Relaxed structures from a DFT study of the Al vacancy at the antiphase boundary on (110) in IrAl (Pm-3m)

They can include metastable forms and reference structures, such as a clean host or a free molecule. Learned potentials proposed many of the starting structures, and made any amorphous part.

A guest at one site (Al65Ir66), relaxed in r2SCAN:
131
Lattice="0 8.4674 0 -8.9811 0 0 -1.4968 0.7234 23.4705" pbc="T T T"
Ir -8.977 1.736 0.927
Ir -5.983 1.736 0.928
Ir -2.99 1.736 0.928
Al -7.48 3.852 0.936
Al -4.487 3.852 0.936
Al -1.493 3.852 0.936
Ir -8.978 5.97 0.926
Ir -5.983 5.97 0.928
Ir -2.99 5.97 0.927
Al -7.48 8.086 0.937
Al -4.487 8.086 0.937
Al -1.494 8.086 0.937
Ir -8.978 3.859 3.034
Ir -5.983 3.858 3.036
Ir -2.991 3.858 3.036
Ir -8.978 8.094 3.036
Ir -5.984 8.092 3.039
Ir -2.991 8.092 3.039
Al -7.48 1.74 3.062
Al -4.487 1.739 3.063
Al -1.494 1.74 3.062
Al -7.481 5.975 3.06
Al -4.487 5.975 3.062
Al -1.494 5.975 3.06
Ir -8.978 1.745 5.146
Ir -5.984 1.74 5.149
Ir -2.991 1.739 5.149
Ir -8.978 5.977 5.14
Ir -5.984 5.975 5.148
Ir -2.991 5.975 5.147
Al -7.479 3.856 5.183
Al -4.488 3.854 5.187
Al -1.496 3.856 5.183
Al -7.481 8.09 5.192
Al -4.488 8.09 5.2
Al -1.494 8.09 5.192
Ir -5.986 3.841 7.25
Ir -2.99 3.842 7.249
Ir -8.978 3.864 7.239
Al -7.49 1.731 7.324
Al -4.488 1.729 7.338
Al -1.485 1.731 7.324
Al -7.48 5.973 7.326
Al -4.487 5.967 7.324
Al -1.495 5.973 7.326
Ir -8.978 8.076 7.251
Ir -5.988 8.08 7.263
Ir -2.987 8.08 7.263
Ir -8.978 1.623 9.353
Ir -6.005 1.6 9.388
Ir -2.97 1.601 9.388
Al -7.486 3.77 9.445
Al -1.49 3.771 9.445
Ir -5.985 5.838 9.37
Ir -2.991 5.84 9.37
Ir -8.978 5.851 9.381
Al -4.488 3.762 9.459
Al -7.527 8.019 9.525
Al -4.488 8.002 9.464
Al -1.45 8.019 9.522
Al -6.032 0.448 11.677
Al -2.94 0.449 11.677
Ir -7.504 2.616 11.695
Ir -4.487 2.601 11.718
Ir -1.471 2.621 11.695
Al -8.976 4.695 11.664
Al -6.015 4.682 11.665
Al -2.958 4.685 11.664
Ir -7.462 6.816 11.725
Ir -4.487 6.844 11.724
Ir -1.51 6.819 11.725
Al -8.977 2.406 13.738
Al -8.977 6.731 13.747
Al -6.003 2.46 13.76
Al -2.972 2.46 13.76
Ir -4.487 4.583 13.842
Al -5.989 6.693 13.778
Al -2.985 6.694 13.777
Ir -4.487 8.823 13.841
Ir -7.494 4.573 13.868
Ir -1.479 4.574 13.868
Ir -7.471 8.81 13.857
Ir -1.501 8.81 13.855
Ir -4.486 2.446 15.946
Al -8.977 4.56 15.921
Al -5.982 4.562 15.912
Al -2.991 4.563 15.912
Ir -4.486 6.682 15.949
Al -8.977 8.796 15.901
Al -5.997 8.798 15.892
Al -2.976 8.798 15.891
Ir -7.482 2.447 15.959
Ir -1.49 2.447 15.959
Ir -7.484 6.669 15.962
Ir -1.488 6.668 15.962
Al -8.977 2.441 18.038
Al -5.983 2.441 18.031
Al -2.99 2.441 18.031
Al -8.977 6.675 18.04
Al -5.984 6.678 18.034
Al -2.989 6.677 18.034
Ir -7.479 4.556 18.073
Ir -4.486 4.559 18.064
Ir -1.494 4.556 18.073
Ir -7.48 8.791 18.063
Ir -4.486 8.792 18.055
Ir -1.493 8.79 18.063
Ir -7.479 2.443 20.176
Ir -4.487 2.445 20.172
Ir -1.494 2.443 20.175
Al -8.977 4.562 20.163
Al -5.983 4.563 20.162
Al -2.99 4.562 20.162
Ir -7.48 6.679 20.176
Ir -4.487 6.68 20.173
Ir -1.494 6.679 20.176
Al -8.977 8.796 20.16
Al -5.982 8.797 20.157
Al -2.991 8.797 20.157
Al -8.977 2.451 22.284
Al -5.983 2.451 22.283
Al -2.99 2.451 22.283
Ir -7.48 4.569 22.287
Ir -4.487 4.569 22.286
Ir -1.493 4.569 22.286
Al -8.977 6.686 22.284
Al -5.983 6.686 22.284
Al -2.99 6.687 22.284
Ir -7.48 8.802 22.286
Ir -4.487 8.803 22.285
Ir -1.493 8.803 22.286

A guest at one site (Al65Ir66), relaxed in r2SCAN:
131
Lattice="0 8.4674 0 -8.9811 0 0 -1.4968 0.7234 23.4705" pbc="T T T"
Ir -8.978 1.735 0.925
Ir -5.983 1.735 0.926
Ir -2.99 1.735 0.924
Al -7.48 3.85 0.933
Al -4.487 3.851 0.933
Al -1.493 3.851 0.933
Ir -8.977 5.969 0.926
Ir -5.983 5.969 0.927
Ir -2.99 5.969 0.926
Al -7.481 8.086 0.933
Al -4.486 8.085 0.932
Al -1.493 8.086 0.932
Ir -8.977 3.851 3.036
Ir -5.983 3.851 3.037
Ir -2.99 3.851 3.037
Ir -8.978 8.085 3.035
Ir -5.983 8.084 3.036
Ir -2.99 8.084 3.036
Al -7.48 1.733 3.058
Al -4.487 1.733 3.059
Al -1.494 1.733 3.059
Al -7.481 5.967 3.059
Al -4.487 5.966 3.06
Al -1.493 5.967 3.059
Ir -8.978 1.728 5.145
Ir -5.983 1.727 5.148
Ir -2.992 1.727 5.147
Ir -8.978 5.963 5.145
Ir -5.984 5.961 5.148
Ir -2.99 5.962 5.148
Al -7.481 3.843 5.188
Al -4.487 3.841 5.189
Al -1.493 3.842 5.188
Al -7.48 8.077 5.186
Al -4.487 8.077 5.189
Al -1.494 8.077 5.187
Al -7.484 1.716 7.323
Al -4.487 1.712 7.341
Al -1.491 1.716 7.322
Ir -8.978 3.827 7.251
Ir -5.984 3.823 7.254
Ir -2.99 3.823 7.254
Al -7.48 5.946 7.326
Al -4.487 5.947 7.325
Al -1.494 5.946 7.325
Ir -8.978 8.062 7.25
Ir -5.984 8.062 7.256
Ir -2.991 8.062 7.256
Ir -8.978 1.587 9.385
Ir -6.003 1.588 9.387
Ir -2.971 1.589 9.387
Ir -8.978 5.817 9.371
Ir -5.982 5.815 9.375
Ir -2.994 5.816 9.375
Al -7.486 3.742 9.478
Al -4.488 3.737 9.469
Al -1.49 3.744 9.476
Al -7.489 7.977 9.462
Al -4.488 7.985 9.468
Al -1.488 7.978 9.462
Al -8.977 0.475 11.717
Al -6.003 0.46 11.68
Al -2.97 0.46 11.68
Ir -7.53 2.611 11.749
Ir -1.446 2.611 11.744
Al -8.977 4.677 11.691
Al -5.989 4.673 11.674
Al -2.984 4.674 11.674
Ir -7.485 6.832 11.713
Ir -4.488 6.838 11.742
Ir -1.489 6.832 11.713
Ir -4.487 2.598 11.752
Al -6.038 2.474 13.785
Al -2.936 2.475 13.785
Ir -7.489 4.594 13.839
Ir -4.487 4.594 13.849
Ir -1.486 4.594 13.838
Al -8.977 6.708 13.788
Al -6.018 6.708 13.791
Al -2.956 6.708 13.79
Ir -7.482 8.82 13.847
Ir -4.487 8.836 13.848
Ir -1.491 8.821 13.846
Ir -7.476 2.461 15.949
Ir -4.487 2.465 15.937
Ir -1.496 2.462 15.949
Al -8.977 4.541 15.876
Al -5.999 4.579 15.902
Al -2.975 4.579 15.902
Ir -4.487 6.696 15.946
Al -5.994 8.818 15.904
Al -2.979 8.819 15.904
Al -8.977 8.856 15.878
Ir -7.491 6.695 15.969
Ir -1.483 6.695 15.968
Al -8.977 2.458 18.015
Al -5.999 2.458 18.004
Al -2.974 2.458 18.003
Al -8.977 6.691 18.039
Al -5.982 6.691 18.031
Al -2.991 6.691 18.031
Ir -7.484 4.579 18.068
Ir -4.487 4.572 18.055
Ir -1.489 4.579 18.068
Ir -7.484 8.8 18.068
Ir -4.487 8.809 18.056
Ir -1.49 8.8 18.068
Ir -7.481 2.456 20.169
Ir -4.487 2.456 20.16
Ir -1.493 2.456 20.169
Al -8.977 4.573 20.157
Al -5.984 4.571 20.151
Al -2.99 4.571 20.151
Ir -7.479 6.69 20.181
Ir -4.487 6.69 20.171
Ir -1.495 6.69 20.181
Al -8.977 8.807 20.157
Al -5.984 8.809 20.151
Al -2.99 8.809 20.151
Al -8.977 2.457 22.277
Al -5.982 2.457 22.274
Al -2.991 2.457 22.274
Ir -7.48 4.573 22.285
Ir -4.487 4.574 22.282
Ir -1.494 4.573 22.285
Al -8.977 6.691 22.282
Al -5.983 6.691 22.28
Al -2.99 6.691 22.28
Ir -7.48 8.809 22.286
Ir -4.487 8.808 22.282
Ir -1.494 8.809 22.285

A guest at one site (Al65Ir66), relaxed in r2SCAN:
131
Lattice="0 8.4674 0 -8.9811 0 0 -1.4968 0.7234 23.4705" pbc="T T T"
Ir -8.978 1.733 0.925
Ir -5.983 1.733 0.925
Ir -2.99 1.734 0.921
Al -7.481 3.85 0.93
Al -4.487 3.85 0.928
Al -1.493 3.85 0.928
Ir -8.978 5.969 0.924
Ir -5.983 5.969 0.925
Ir -2.99 5.969 0.921
Al -7.481 8.084 0.925
Al -4.485 8.084 0.922
Al -1.494 8.084 0.922
Ir -8.978 3.849 3.033
Ir -5.983 3.849 3.034
Ir -2.99 3.849 3.032
Ir -8.978 8.083 3.032
Ir -5.983 8.083 3.033
Ir -2.99 8.083 3.031
Al -7.481 1.73 3.054
Al -4.487 1.73 3.054
Al -1.494 1.73 3.054
Al -7.481 5.965 3.053
Al -4.487 5.965 3.053
Al -1.493 5.965 3.053
Ir -8.978 1.724 5.143
Ir -5.984 1.724 5.144
Ir -2.991 1.724 5.144
Ir -8.978 5.958 5.142
Ir -5.984 5.958 5.143
Ir -2.991 5.958 5.142
Al -7.481 3.839 5.182
Al -4.487 3.839 5.182
Al -1.494 3.839 5.181
Al -7.481 8.074 5.183
Al -4.487 8.074 5.183
Al -1.494 8.074 5.183
Ir -8.978 3.822 7.246
Ir -5.983 3.821 7.248
Ir -2.991 3.821 7.248
Ir -8.978 8.057 7.248
Al -7.48 1.709 7.324
Al -4.487 1.708 7.328
Al -1.494 1.709 7.324
Al -7.48 5.944 7.32
Al -4.487 5.944 7.321
Al -1.495 5.944 7.32
Ir -5.984 8.056 7.251
Ir -2.991 8.056 7.251
Ir -8.978 1.582 9.375
Ir -5.986 1.58 9.382
Ir -2.988 1.581 9.382
Ir -8.978 5.818 9.366
Ir -5.981 5.817 9.372
Ir -2.994 5.818 9.371
Al -7.482 3.743 9.456
Al -4.488 3.738 9.462
Al -1.494 3.743 9.456
Al -7.482 7.974 9.466
Al -4.488 7.979 9.476
Al -1.495 7.974 9.466
Al -8.976 0.445 11.685
Al -6.006 0.446 11.709
Al -2.966 0.446 11.708
Ir -7.488 2.603 11.734
Ir -4.487 2.595 11.746
Ir -1.486 2.603 11.734
Al -8.977 4.682 11.666
Al -5.98 4.68 11.672
Al -2.993 4.68 11.672
Ir -7.488 6.823 11.736
Ir -4.487 6.836 11.749
Ir -1.485 6.823 11.736
Al -8.977 2.447 13.834
Al -5.995 2.477 13.806
Al -2.978 2.478 13.806
Ir -7.489 4.603 13.835
Ir -1.484 4.603 13.835
Al -5.997 6.722 13.806
Al -2.976 6.721 13.806
Al -8.978 6.754 13.836
Ir -4.487 4.601 13.864
Ir -7.49 8.841 13.861
Ir -4.486 8.836 13.873
Ir -1.484 8.841 13.859
Ir -7.484 2.472 15.948
Ir -1.489 2.473 15.948
Al -8.977 4.586 15.922
Al -6.019 4.586 15.923
Al -2.955 4.586 15.923
Ir -7.483 6.696 15.949
Ir -1.49 6.696 15.949
Al -6.04 8.82 15.927
Al -2.933 8.82 15.926
Ir -4.487 2.465 15.955
Ir -4.487 6.704 15.954
Al -8.977 2.419 17.995
Al -5.999 2.457 18.024
Al -2.975 2.457 18.024
Al -8.977 6.735 17.996
Al -5.997 6.699 18.025
Al -2.976 6.699 18.025
Ir -4.487 8.81 18.048
Ir -7.491 4.576 18.08
Ir -4.487 4.576 18.059
Ir -1.484 4.576 18.08
Ir -7.48 8.809 18.065
Ir -1.493 8.809 18.064
Al -8.978 8.809 20.137
Al -6 8.809 20.123
Al -2.973 8.809 20.123
Ir -7.484 2.464 20.178
Ir -4.487 2.456 20.165
Ir -1.489 2.464 20.178
Al -8.977 4.575 20.158
Al -5.983 4.575 20.151
Al -2.991 4.575 20.151
Ir -7.484 6.685 20.178
Ir -4.487 6.694 20.165
Ir -1.489 6.685 20.178
Al -8.977 2.457 22.276
Al -5.984 2.456 22.269
Al -2.99 2.456 22.269
Ir -7.479 4.575 22.291
Ir -4.487 4.575 22.282
Ir -1.495 4.575 22.291
Al -8.977 6.692 22.276
Al -5.984 6.694 22.269
Al -2.99 6.694 22.269
Ir -7.481 8.809 22.281
Ir -4.487 8.808 22.271
Ir -1.493 8.809 22.281

A guest at one site (Al65Ir66), relaxed in r2SCAN:
131
Lattice="0 8.4674 0 -8.9811 0 0 -1.4968 0.7234 23.4705" pbc="T T T"
Ir -8.973 1.74 0.928
Ir -5.988 1.74 0.929
Ir -2.99 1.732 0.916
Al -7.481 3.85 0.925
Al -4.486 3.85 0.919
Al -1.494 3.85 0.919
Ir -8.973 5.962 0.929
Ir -5.988 5.962 0.929
Ir -2.99 5.969 0.916
Al -7.481 8.084 0.904
Al -4.503 8.084 0.889
Al -1.477 8.084 0.889
Al -7.481 1.729 3.044
Al -4.488 1.727 3.038
Al -1.493 1.727 3.038
Ir -8.979 3.848 3.038
Ir -5.983 3.848 3.039
Ir -2.99 3.848 3.03
Al -7.481 5.964 3.044
Al -4.488 5.966 3.038
Al -1.493 5.966 3.038
Ir -8.978 8.082 3.027
Ir -5.984 8.082 3.028
Ir -2.99 8.082 3.017
Ir -8.979 1.722 5.14
Ir -5.984 1.722 5.14
Ir -2.991 1.722 5.136
Ir -8.979 5.958 5.14
Ir -5.984 5.957 5.14
Ir -2.991 5.957 5.136
Al -7.481 3.838 5.173
Al -4.488 3.838 5.171
Al -1.494 3.838 5.172
Al -7.481 8.072 5.169
Al -4.486 8.072 5.165
Al -1.495 8.072 5.166
Ir -8.979 3.821 7.243
Ir -5.984 3.82 7.243
Ir -2.991 3.82 7.242
Ir -8.979 8.054 7.242
Ir -5.984 8.054 7.242
Ir -2.991 8.054 7.24
Al -7.481 1.707 7.312
Al -4.487 1.707 7.311
Al -1.494 1.707 7.311
Al -7.481 5.942 7.311
Al -4.487 5.942 7.311
Al -1.494 5.942 7.311
Ir -8.978 1.585 9.368
Ir -5.983 1.585 9.368
Ir -2.991 1.585 9.367
Al -7.482 3.741 9.45
Al -1.495 3.741 9.45
Ir -8.978 5.819 9.367
Ir -5.984 5.819 9.367
Ir -2.991 5.819 9.366
Al -4.488 3.74 9.451
Al -7.482 7.975 9.451
Al -4.488 7.974 9.452
Al -1.495 7.976 9.451
Al -8.976 0.448 11.666
Al -5.981 0.449 11.669
Al -2.991 0.449 11.669
Ir -7.479 2.601 11.738
Ir -4.486 2.602 11.743
Ir -1.494 2.601 11.738
Al -8.976 4.682 11.662
Al -5.982 4.683 11.663
Al -2.989 4.683 11.663
Ir -7.479 6.837 11.739
Ir -4.486 6.837 11.745
Ir -1.494 6.837 11.739
Al -8.977 2.482 13.799
Al -5.984 2.48 13.806
Al -2.989 2.48 13.806
Al -8.977 6.717 13.799
Al -5.984 6.719 13.806
Al -2.989 6.719 13.806
Ir -7.478 4.603 13.853
Ir -4.486 4.604 13.862
Ir -1.494 4.603 13.853
Ir -7.479 8.837 13.865
Ir -4.486 8.837 13.878
Ir -1.492 8.837 13.865
Al -8.977 4.587 15.933
Al -5.983 4.586 15.939
Al -2.99 4.586 15.939
Ir -7.485 2.474 15.956
Ir -4.486 2.466 15.97
Ir -1.488 2.474 15.956
Ir -7.484 6.695 15.956
Ir -4.486 6.704 15.969
Ir -1.488 6.695 15.956
Al -8.977 8.82 15.953
Al -6.001 8.82 15.97
Al -2.972 8.82 15.97
Ir -7.49 4.577 18.049
Ir -1.484 4.577 18.049
Al -8.977 2.42 18.096
Al -5.997 2.455 18.066
Al -2.976 2.456 18.066
Ir -4.487 4.577 18.073
Al -8.977 6.737 18.095
Al -5.997 6.701 18.066
Al -2.976 6.701 18.066
Ir -7.484 8.81 18.066
Ir -4.487 8.81 18.086
Ir -1.49 8.81 18.065
Ir -7.482 2.468 20.174
Ir -4.487 2.454 20.175
Ir -1.492 2.468 20.173
Al -8.977 4.575 20.166
Al -6.016 4.575 20.167
Al -2.957 4.575 20.167
Ir -7.482 6.681 20.174
Ir -4.487 6.694 20.175
Ir -1.491 6.681 20.173
Al -6.045 8.809 20.167
Al -2.929 8.809 20.167
Al -8.977 2.415 22.235
Al -8.977 6.733 22.235
Al -5.998 2.452 22.264
Al -2.976 2.452 22.264
Ir -7.49 4.575 22.303
Ir -4.487 4.574 22.28
Ir -1.484 4.575 22.303
Al -5.997 6.696 22.264
Al -2.976 6.697 22.264
Ir -7.481 8.808 22.287
Ir -4.487 8.808 22.267
Ir -1.492 8.808 22.286

A guest at one site (Al65Ir66), relaxed in r2SCAN:
131
Lattice="0 8.4674 0 -8.9811 0 0 -1.4968 0.7234 23.4705" pbc="T T T"
Ir -8.975 1.734 0.927
Ir -5.985 1.734 0.928
Ir -2.99 1.734 0.907
Al -7.481 3.808 0.884
Al -4.501 3.844 0.914
Al -1.48 3.844 0.914
Ir -8.968 5.968 0.943
Ir -5.993 5.968 0.943
Ir -2.99 5.968 0.92
Al -7.481 8.126 0.884
Al -4.501 8.089 0.914
Al -1.48 8.089 0.914
Al -7.481 1.73 3.026
Al -4.504 1.73 3.01
Al -1.477 1.73 3.009
Ir -2.99 3.846 3.024
Ir -8.974 3.855 3.037
Ir -5.988 3.854 3.037
Al -7.481 5.964 3.046
Al -4.487 5.964 3.04
Al -1.494 5.964 3.04
Ir -8.973 8.076 3.037
Ir -5.988 8.076 3.037
Ir -2.99 8.084 3.024
Ir -8.979 1.723 5.135
Ir -5.985 1.723 5.136
Ir -2.991 1.723 5.124
Ir -8.98 5.957 5.147
Ir -5.983 5.957 5.147
Ir -2.991 5.957 5.138
Al -7.482 3.838 5.167
Al -4.488 3.836 5.161
Al -1.494 3.836 5.161
Al -7.482 8.072 5.167
Al -4.488 8.074 5.161
Al -1.494 8.075 5.161
Ir -8.98 3.82 7.242
Ir -5.984 3.82 7.242
Ir -2.991 3.82 7.238
Ir -8.98 8.056 7.242
Ir -5.984 8.056 7.242
Ir -2.991 8.055 7.237
Al -7.481 1.708 7.304
Al -4.486 1.708 7.3
Al -1.495 1.708 7.3
Al -7.481 5.942 7.308
Al -4.488 5.942 7.306
Al -1.494 5.942 7.307
Ir -8.979 1.587 9.363
Ir -5.983 1.587 9.363
Ir -2.991 1.587 9.361
Al -7.482 3.741 9.444
Al -4.488 3.74 9.444
Al -1.495 3.741 9.444
Ir -8.978 5.82 9.366
Ir -5.984 5.82 9.365
Ir -2.991 5.82 9.363
Al -7.482 7.976 9.444
Al -4.488 7.976 9.444
Al -1.495 7.976 9.443
Al -8.976 0.45 11.657
Al -5.982 0.45 11.657
Al -2.989 0.45 11.657
Ir -7.479 2.603 11.738
Ir -4.486 2.604 11.74
Ir -1.494 2.604 11.738
Al -8.976 4.682 11.658
Al -5.982 4.682 11.658
Al -2.989 4.682 11.658
Ir -7.48 6.838 11.736
Ir -4.486 6.838 11.738
Ir -1.493 6.838 11.736
Al -8.977 2.482 13.798
Al -5.982 2.482 13.801
Al -2.991 2.482 13.802
Al -8.977 6.716 13.793
Al -5.983 6.716 13.795
Al -2.989 6.716 13.795
Ir -7.479 4.602 13.86
Ir -4.486 4.603 13.864
Ir -1.493 4.602 13.86
Ir -7.479 8.838 13.86
Ir -4.486 8.838 13.864
Ir -1.493 8.838 13.86
Al -8.977 4.585 15.934
Al -5.983 4.583 15.941
Al -2.989 4.584 15.941
Al -8.977 8.82 15.934
Al -5.983 8.822 15.94
Al -2.989 8.822 15.94
Ir -7.479 2.467 15.966
Ir -4.486 2.468 15.977
Ir -1.492 2.467 15.966
Ir -7.478 6.701 15.955
Ir -4.486 6.701 15.964
Ir -1.494 6.701 15.955
Al -8.977 2.461 18.076
Al -6 2.461 18.092
Al -2.973 2.461 18.092
Ir -7.485 4.582 18.065
Ir -4.487 4.574 18.078
Ir -1.489 4.582 18.065
Al -8.977 6.694 18.056
Al -5.983 6.694 18.062
Al -2.99 6.694 18.062
Ir -7.484 8.803 18.065
Ir -4.487 8.812 18.078
Ir -1.489 8.804 18.064
Ir -7.483 2.456 20.175
Ir -4.487 2.457 20.194
Ir -1.492 2.456 20.174
Al -8.977 4.532 20.217
Al -5.997 4.569 20.188
Al -2.976 4.569 20.188
Ir -7.49 6.69 20.159
Ir -4.487 6.69 20.182
Ir -1.484 6.69 20.158
Al -5.997 8.814 20.188
Al -2.976 8.814 20.188
Al -8.977 8.85 20.217
Al -6.045 2.457 22.286
Al -2.929 2.457 22.286
Ir -7.482 4.584 22.286
Ir -4.487 4.571 22.286
Ir -1.492 4.584 22.286
Al -8.977 6.691 22.286
Al -6.016 6.691 22.286
Al -2.957 6.691 22.286
Ir -7.482 8.797 22.286
Ir -4.487 8.811 22.286
Ir -1.492 8.797 22.286
